Relaxed structures: F-43m GaAs(110) on Pnma Bi2S3(100)

2 cells of GaAs(110) on 1 of Bi2S3(100), with [1-10] along [010]; the film is strained by −0.2% and −1.8% in the plane and +0.8% along its normal. The learned potential PET-MAD placed the film on the substrate, for up to three pairs of terminations. DFT then relaxed up to 6 Å on each side of the interface, with the rest of the substrate held and the rest of the film rigid, and the same atoms of each slab alone.

The interface (24 As, 16 Bi, 24 Ga and 24 S atoms), relaxed in r2SCAN+rVV10:
88
Lattice="3.9862 0 0 0 11.1017 0 0 0 60.48" pbc="T T F"
S 0.989 2.112 6.838
Bi 2.981 0.486 7.596
S 2.98 5.05 7.796
S 0.99 9.658 8.817
Bi 0.987 3.841 9.01
Bi 2.984 7.551 9.584
S 2.982 1.465 9.94
S 0.989 6.193 10.765
Bi 0.99 10.809 11.171
S 2.984 9.006 11.815
S 0.997 3.408 12.63
Bi 2.99 5.189 13.243
S 2.99 0.631 13.68
S 0.997 6.979 14.511
Bi 0.997 1.936 14.902
Bi 2.99 9.166 15.234
S 2.99 4.123 15.625
S 0.997 10.471 16.456
Bi 0.997 5.913 16.893
S 2.99 7.694 17.506
S 0.997 2.143 18.319
Bi 2.99 0.362 18.932
S 2.99 4.92 19.369
S 0.997 9.674 20.201
Bi 0.997 3.615 20.592
Bi 2.99 7.487 20.923
S 2.99 1.428 21.315
S 0.997 6.182 22.146
Bi 0.997 10.739 22.583
S 2.99 8.958 23.196
S 1.071 3.502 24.041
Bi 3.088 5.35 24.729
S 3.057 0.661 25.014
S 1.068 7.022 25.921
Bi 1.062 2.039 26.221
Bi 3.061 9.42 26.58
S 3.067 4.108 27.093
S 1.067 10.573 27.832
Bi 1.072 5.925 28.369
S 3.068 7.641 29.061
As 1.093 10.12 31.048
As 1.094 4.287 31.053
Ga 3.085 8.754 31.274
Ga 3.087 3.091 31.687
As 3.088 7.079 33.118
Ga 1.095 5.675 33.16
Ga 1.094 11.098 33.227
As 3.087 1.414 33.367
As 1.095 4.301 35.217
Ga 3.088 8.374 35.222
Ga 3.088 2.903 35.295
As 1.095 9.775 35.274
Ga 1.094 0.082 37.266
As 3.088 1.477 37.266
Ga 1.094 5.632 37.266
As 3.088 7.028 37.266
Ga 3.087 2.857 39.28
As 1.095 4.253 39.28
Ga 3.087 8.408 39.28
As 1.095 9.803 39.28
Ga 1.094 0.082 41.294
As 3.088 1.477 41.294
Ga 1.094 5.632 41.294
As 3.088 7.028 41.294
Ga 3.087 2.857 43.307
As 1.095 4.253 43.307
Ga 3.087 8.408 43.307
As 1.095 9.803 43.307
Ga 1.094 0.082 45.321
As 3.088 1.477 45.321
Ga 1.094 5.632 45.321
As 3.088 7.028 45.321
Ga 3.087 2.857 47.335
As 1.095 4.253 47.335
Ga 3.087 8.408 47.335
As 1.095 9.803 47.335
Ga 1.096 0.099 49.328
Ga 1.096 5.65 49.328
As 3.089 1.504 49.366
As 3.089 7.054 49.366
As 1.098 4.248 51.338
As 1.098 9.798 51.338
Ga 3.092 2.844 51.45
Ga 3.092 8.395 51.45
Ga 1.09 0.49 52.951
Ga 1.09 6.041 52.951
As 3.084 1.674 53.627
As 3.084 7.225 53.627

The strained slab of F-43m GaAs(110) alone (24 As and 24 Ga atoms), relaxed in r2SCAN+rVV10:
48
Lattice="3.9862 0 0 0 11.1017 0 0 0 35.84" pbc="T T F"
As 1.097 4.429 6.59
As 1.097 9.98 6.59
Ga 3.091 3.249 7.274
Ga 3.09 8.8 7.274
Ga 1.099 0.044 8.768
Ga 1.099 5.595 8.768
As 3.092 1.453 8.88
As 3.092 7.004 8.88
As 1.099 4.258 10.848
As 1.099 9.809 10.848
Ga 3.092 2.853 10.894
Ga 3.092 8.405 10.894
Ga 1.098 0.064 12.885
As 3.092 1.46 12.885
Ga 1.098 5.615 12.885
As 3.092 7.011 12.885
Ga 3.091 2.84 14.899
As 1.099 4.235 14.899
Ga 3.091 8.39 14.899
As 1.099 9.786 14.899
Ga 1.098 0.064 16.913
As 3.092 1.46 16.913
Ga 1.098 5.615 16.913
As 3.092 7.011 16.913
Ga 3.091 2.84 18.927
As 1.099 4.235 18.927
Ga 3.091 8.39 18.927
As 1.099 9.786 18.927
Ga 1.098 0.064 20.941
As 3.092 1.46 20.941
Ga 1.098 5.615 20.941
As 3.092 7.011 20.941
Ga 3.091 2.84 22.955
As 1.099 4.235 22.955
Ga 3.091 8.39 22.955
As 1.099 9.786 22.955
Ga 1.1 0.081 24.948
Ga 1.1 5.632 24.948
As 3.093 1.486 24.985
As 3.093 7.037 24.985
As 1.102 4.23 26.957
As 1.102 9.781 26.957
Ga 3.096 2.826 27.069
Ga 3.096 8.377 27.069
Ga 1.094 0.473 28.57
Ga 1.094 6.024 28.57
As 3.088 1.657 29.246
As 3.088 7.207 29.246
